Relaxed crystal structures

ZrHg (P4/mmm), relaxed in PBEsol:
{"group": "P4/mmm", "cell": {"a": 3.107, "c": 4.242}, "sites": [["Zr", "1a", 0, 0, 0], ["Hg", "1d", 0.5, 0.5, 0.5]]}

Zr2TiZn3 (R-3m), relaxed in r2SCAN:
{"group": "R-3m", "cell": {"a": 5.284, "c": 12.997}, "sites": [["Zr", "6c", 0, 0, 0.3744], ["Ti", "3a", 0, 0, 0], ["Zn", "9d", 0.5, 0, 0.5]]}

ZrTcCoZn (F-43m), relaxed in r2SCAN:
{"group": "F-43m", "cell": {"a": 6.195}, "sites": [["Zr", "4a", 0, 0, 0], ["Zn", "4b", 0.5, 0.5, 0.5], ["Tc", "4c", 0.25, 0.25, 0.25], ["Co", "4d", 0.75, 0.75, 0.75]]}

Zr2NbCuZn2 (P4/mmm), relaxed in PBE:
{"group": "P4/mmm", "cell": {"a": 2.973, "c": 11.716}, "sites": [["Nb", "1a", 0, 0, 0], ["Zn", "2h", 0.5, 0.5, 0.1616], ["Zr", "2g", 0, 0, 0.3355], ["Cu", "1d", 0.5, 0.5, 0.5]]}

ZrCd2Pb (P4/mmm), relaxed in PBE:
{"group": "P4/mmm", "cell": {"a": 4.394, "c": 4.752}, "sites": [["Zr", "1a", 0, 0, 0], ["Pb", "1c", 0.5, 0.5, 0], ["Cd", "2e", 0, 0.5, 0.5]]}

ZrCd (Pmma), relaxed in r2SCAN:
{"group": "Pmma", "cell": {"a": 5.073, "b": 3.167, "c": 5.362}, "sites": [["Zr", "2e", 0.25, 0, 0.3273], ["Cd", "2f", 0.25, 0.5, 0.8309]]}

ZrCd (P4mm), relaxed in r2SCAN:
{"group": "P4mm", "cell": {"a": 3.151, "c": 13.145}, "sites": [["Zr", "1a", 0, 0, 0], ["Zr", "1b", 0.5, 0.5, 0.1714], ["Cd", "1a", 0, 0, 0.3433], ["Zr", "1b", 0.5, 0.5, 0.5081], ["Cd", "1a", 0, 0, 0.6727], ["Cd", "1b", 0.5, 0.5, 0.8287]]}

ZrCd (P4/mmm), relaxed in r2SCAN:
{"group": "P4/mmm", "cell": {"a": 3.206, "c": 12.86}, "sites": [["Zr", "1a", 0, 0, 0], ["Zr", "2h", 0.5, 0.5, 0.1748], ["Cd", "2g", 0, 0, 0.3446], ["Cd", "1d", 0.5, 0.5, 0.5]]}
